Relaxed surfaces of C13O9H9K9 (P-1)

Miller indices refer to the conventional cell with roughly a = 44.0 Å, b = 5.5 Å, c = 4.2 Å, alpha = 103.8°, beta = 90.4°, gamma = 91.9°. A slab's termination, or an adsorbate's site, needn't be the most stable one. Unless it was free, the lattice is the bulk crystal's, which may come from another functional.

A (10-1) slab (130 C, 90 H, 90 K and 90 O atoms), relaxed in r2SCAN+rVV10 with the first 102 atoms held:
400
Lattice="5.5309 0 0 2.7078 44.2142 0 0 0 37.8823" pbc="T T F"
O 3.49 36.801 16.414
C 4.206 5.251 16.455
H 2.823 29.696 16.542
H 2.104 23.853 16.57
C 1.394 2.81 16.708
K 4.64 8.513 16.687
O 1.638 15.923 16.71
H 5.989 39.228 16.689
H 2.823 25.86 16.83
O 3.511 33.041 16.764
C 7.487 40.735 16.768
C 3.196 4.46 17.014
O 1.64 12.154 17.018
H 2.328 19.336 16.953
H 4.694 5.967 17.093
O 3.514 29.273 17.072
K 6.043 36.682 17.095
C 3.757 42.385 17.074
H 2.328 15.499 17.24
H 3.048 21.342 17.212
C 6.477 39.944 17.327
O 1.662 8.394 17.368
O 3.519 25.49 17.39
K 6.068 32.971 17.4
C 5.596 43.972 17.407
H 2.336 11.722 17.536
H 3.035 17.424 17.54
C 2.681 41.625 17.598
C 4.745 1.333 17.743
K 6.074 29.227 17.698
H 2.37 7.896 17.802
H 3.033 13.644 17.848
O 3.779 21.671 17.75
C 4.504 43.238 17.923
O 3.729 17.911 18.006
K 6.077 25.495 17.982
C 1.065 2.911 18.075
H 3.046 9.872 18.168
C 3.645 0.601 18.259
O 3.721 14.159 18.294
K 6.301 21.819 18.28
K 3.379 38.685 18.347
C 2.805 4.638 18.37
C 5.503 2.173 18.593
O 3.73 10.417 18.584
K 6.29 18.069 18.612
O 3.897 6.797 18.716
K 3.352 34.973 18.667
C 6.295 39.827 18.696
C 1.797 3.801 18.916
K 6.285 14.309 18.912
K 3.369 31.213 18.971
C 7.856 41.721 18.967
C 3.358 5.696 19.186
K 0.77 10.549 19.216
O 5.757 38.725 19.166
K 3.363 27.453 19.271
O 5.923 35.105 19.298
C 4.151 43.35 19.289
K 0.743 6.837 19.535
C 6.849 40.884 19.512
C 3.301 0.706 19.623
K 3.353 23.703 19.602
O 5.933 31.363 19.588
H 6.607 35.651 19.715
C 3.057 42.611 19.808
K 3.576 20.027 19.901
O 5.925 27.611 19.877
C 5.15 2.284 19.96
H 6.621 31.878 20.034
O 5.874 23.851 20.132
H 7.283 37.626 20.08
C 4.909 44.189 20.139
K 3.579 16.295 20.184
C 1.442 3.897 20.284
H 6.619 28.098 20.343
H 7.318 33.8 20.347
C 4.057 1.55 20.475
K 3.586 12.551 20.482
O 6.134 20.032 20.492
O 2.461 37.128 20.515
C 3.177 5.578 20.555
H 7.325 30.023 20.642
H 6.606 24.18 20.67
C 0.365 3.137 20.808
K 3.611 8.84 20.787
O 6.139 16.25 20.81
H 4.96 39.555 20.789
H 1.794 26.187 20.93
O 2.482 33.368 20.865
C 6.458 41.062 20.868
C 2.167 4.787 21.114
O 6.142 12.481 21.118
H 1.299 19.663 21.053
H 3.665 6.294 21.194
O 2.485 29.6 21.172
K 5.014 37.009 21.195
C 2.728 42.712 21.174
H 1.299 15.826 21.34
H 2.019 21.669 21.312
C 5.448 40.271 21.427
O 0.633 8.721 21.468
H 6.41 40.897 8.417
H 5.326 31.981 8.454
H 4.754 35.85 8.516
K 1.724 4.587 8.669
H 5.344 28.11 8.842
C 7.272 41.101 9.045
C 7.917 42.39 8.959
H 5.258 24.427 9.077
H 5.385 21.049 9.18
O 5.326 32.61 9.182
O 4.77 36.541 9.186
C 4.515 43.595 9.188
C 7.239 43.619 9.225
C 3.757 42.393 9.332
K 4.687 39.036 9.384
O 5.356 28.79 9.522
K 7.554 36.54 9.458
C 1.136 0.549 9.619
H 5.584 17.686 9.557
K 2.551 32.547 9.626
C 5.878 43.501 9.691
C 2.926 2.301 9.806
O 5.239 25.037 9.82
H 5.637 14.084 9.911
C 5.307 0.345 9.959
K 2.587 28.746 9.97
C 4.67 4.126 10.059
H 5.366 10.605 10.14
O 5.373 21.14 10.137
C 7.612 40.223 10.081
O 7.161 39.01 10.192
C 1.843 1.649 10.314
K 2.491 25.012 10.299
O 0.579 6.028 10.382
O 5.597 17.259 10.419
C 3.679 3.28 10.535
C 3.92 41.74 10.626
O 5.639 13.524 10.694
K 2.623 21.214 10.707
C 5.336 5.108 10.835
O 5.336 9.946 10.841
K 2.826 17.376 10.903
K 5.266 34.416 10.854
K 2.861 13.614 11.125
K 5.375 30.683 11.125
C 2.986 40.802 11.102
C 5.809 43.243 11.053
K 2.603 9.915 11.16
C 4.977 0.531 11.34
O 2.318 34.592 11.353
K 5.348 26.907 11.487
C 4.784 42.402 11.545
C 1.41 1.917 11.665
O 2.433 30.806 11.673
H 3.032 35.118 11.745
H 4.394 36.789 11.692
K 5.264 23.147 11.846
C 6.702 43.916 11.904
C 3.342 3.386 11.969
O 2.415 27.04 12.003
K 5.538 19.392 12.085
H 3.115 31.315 12.137
C 0.298 1.252 12.2
C 5.198 4.918 12.244
K 5.401 7.938 12.319
K 5.623 15.64 12.347
O 2.295 23.287 12.255
H 3.747 33.211 12.408
H 6.937 39.037 12.443
C 2.239 2.697 12.505
H 3.101 27.536 12.474
C 2.816 40.641 12.524
K 5.58 11.884 12.593
O 2.614 19.426 12.596
O 4.364 36.474 12.604
H 3.801 29.448 12.691
C 4.144 4.213 12.813
H 2.692 7.428 12.773
H 3.017 23.631 12.798
H 0.416 5.373 12.877
O 2.696 15.653 12.883
O 4.415 32.739 12.923
C 4.612 42.279 12.925
H 3.753 25.625 12.999
O 2.669 11.905 13.119
C 7.444 39.728 13.107
O 2.524 8.262 13.23
H 3.282 18.999 13.154
O 4.452 28.977 13.23
K 7.1 36.466 13.181
C 6.471 43.856 13.288
H 3.346 15.173 13.421
H 3.994 20.963 13.387
C 3.589 41.442 13.427
K 7.031 32.745 13.513
C 5.601 1.223 13.597
H 3.327 11.37 13.59
O 4.418 25.195 13.554
H 4 17.086 13.668
K 7.058 28.998 13.828
C 5.42 43.062 13.798
C 1.977 2.728 13.912
H 4.02 13.321 13.937
O 4.714 21.382 13.876
C 4.556 0.439 14.139
H 4.121 9.492 14.104
O 4.634 17.672 14.108
K 7.023 25.255 14.118
C 3.823 4.321 14.22
K 4.383 38.524 14.207
O 4.646 13.906 14.392
K 1.732 21.505 14.414
C 0.906 1.979 14.453
C 7.298 39.571 14.498
O 5.162 6.292 14.616
O 4.615 10.126 14.646
K 1.727 17.707 14.7
K 4.37 34.756 14.678
C 2.785 3.527 14.774
C 3.305 41.451 14.827
K 1.746 13.901 14.944
K 4.373 30.975 15.016
O 6.784 38.461 14.967
C 4.47 5.305 15.073
K 1.759 10.139 15.072
C 5.134 43.079 15.178
K 1.986 6.71 15.263
K 4.366 27.202 15.327
O 6.952 34.815 15.311
C 7.843 40.601 15.372
C 4.281 0.447 15.519
K 4.344 23.397 15.63
O 6.956 31.055 15.616
H 7.654 35.344 15.72
C 4.061 42.311 15.693
C 0.618 2.002 15.845
K 4.58 19.674 15.931
O 6.942 27.299 15.915
H 2.125 31.566 16.047
H 2.806 37.321 15.968
C 5.916 43.895 16.035
O 6.842 23.531 16.129
C 2.464 3.577 16.169
K 4.581 15.916 16.173
H 2.811 33.49 16.269
C 5.066 1.258 16.37
K 4.58 12.149 16.422
H 2.121 27.777 16.367
O 1.59 19.737 16.481
O 2.533 25.785 21.402
C 1.879 0.05 21.512
H 2.001 17.745 21.515
K 5.073 33.374 21.46
H 1.312 12.032 21.613
K 5.072 29.606 21.709
C 7.19 41.945 21.713
C 3.737 1.628 21.847
H 1.998 13.956 21.836
O 2.811 21.991 21.754
H 1.316 8.201 21.914
O 2.711 18.223 21.968
K 5.073 25.848 21.952
C 3.505 43.52 22.037
C 5.592 3.211 22.189
H 2 10.178 22.163
O 2.698 14.468 22.266
K 5.31 22.125 22.252
C 2.665 0.861 22.363
C 1.811 4.921 22.51
O 2.702 10.707 22.571
K 5.287 18.32 22.555
K 7.668 38.812 22.619
C 4.519 2.443 22.704
K 2.364 35.383 22.81
C 5.183 40.217 22.809
O 2.869 7.061 22.916
K 5.28 14.547 22.866
K 2.376 31.621 22.938
C 0.817 4.071 23.056
C 6.869 41.995 23.108
K 5.284 10.766 23.204
K 2.395 27.815 23.182
O 5.038 35.396 23.236
O 4.492 39.23 23.266
C 2.356 5.951 23.385
C 3.217 43.543 23.429
K 2.391 24.017 23.469
O 5.008 31.617 23.491
C 2.389 0.869 23.743
K 5.271 6.998 23.676
C 5.83 41.201 23.662
K 2.631 20.267 23.764
O 5.02 27.85 23.774
H 5.532 36.03 23.778
H 5.634 32.201 23.945
O 4.94 24.14 24.007
C 7.677 42.795 23.97
C 4.233 2.46 24.084
K 2.595 16.524 24.054
H 5.654 28.436 24.215
C 1.344 0.085 24.285
O 5.236 20.327 24.328
H 6.326 34.152 24.293
K 2.623 12.777 24.369
C 0.533 4.08 24.455
H 5.659 24.559 24.496
H 6.308 30.349 24.462
C 3.183 1.666 24.594
K 2.554 9.056 24.701
O 5.201 16.545 24.653
H 6.372 26.523 24.728
O 7.129 37.26 24.652
C 2.209 5.794 24.775
O 6.985 33.617 24.763
H 5.9 19.897 24.883
C 5.042 3.243 24.958
O 5.238 12.783 24.96
O 6.958 29.869 25
H 3.707 40.149 25.006
H 6.637 21.891 25.084
H 6.962 38.094 25.11
C 5.51 41.309 25.07
H 5.853 16.075 25.191
O 5.29 9.048 25.278
O 7.039 26.096 25.286
K 4.073 33.638 25.289
C 1.307 4.881 25.358
H 2.717 6.485 25.439
H 6.552 17.986 25.409
C 7.414 42.825 25.378
H 5.907 12.311 25.474
K 4.031 29.882 25.535
O 1.827 22.235 25.627
K 4.253 37.584 25.563
C 4.456 40.604 25.638
C 1.117 0.056 25.682
H 1.008 14.207 25.745
K 4.116 26.13 25.798
O 1.707 18.482 25.88
C 6.312 42.136 25.913
C 2.951 1.606 25.979
K 4.39 22.375 26.037
H 1.091 10.404 26.137
H 5.26 8.733 26.191
O 1.69 14.717 26.209
C 2.713 43.605 26.218
C 4.869 3.12 26.337
K 4.305 18.616 26.396
C 1.969 0.776 26.543
O 1.805 10.93 26.529
K 7.05 35.607 26.722
C 3.845 2.279 26.829
C 1.137 4.72 26.781
K 4.279 14.84 26.757
K 6.793 31.908 26.758
K 4.387 11.106 27.028
K 6.827 28.146 26.98
O 4.318 35.576 27.041
C 4.318 40.414 27.048
K 1.499 24.309 27.175
O 4.015 31.998 27.189
C 5.733 3.782 27.257
C 5.974 42.243 27.347
O 4.057 28.263 27.464
O 3.543 39.494 27.501
K 1.631 20.51 27.584
C 7.81 43.873 27.568
O 2.492 6.512 27.69
O 4.28 24.382 27.746
H 4.287 34.917 27.743
C 2.041 5.299 27.802
C 4.984 41.396 27.823
C 1.639 0.963 27.924
K 1.536 16.777 27.912
H 4.017 31.438 27.972
O 4.414 20.485 28.062
C 6.728 43.221 28.076
C 3.775 2.022 28.191
C 0.279 0.759 28.263
K 1.572 12.975 28.256
H 4.07 27.836 28.326
K 2.099 8.982 28.424
O 4.298 16.732 28.36
C 0.366 3.129 28.55
K 4.966 6.486 28.498
C 2.415 1.903 28.657
C 5.138 1.927 28.695
O 4.884 8.981 28.696
O 4.328 12.912 28.7
H 4.269 24.473 28.702
C 2.382 4.421 28.838
H 4.396 21.096 28.805
C 1.737 3.133 28.923
H 4.309 17.412 29.041
K 7.93 40.935 29.213
H 4.899 9.672 29.366
H 4.328 13.541 29.428
H 3.243 4.625 29.465
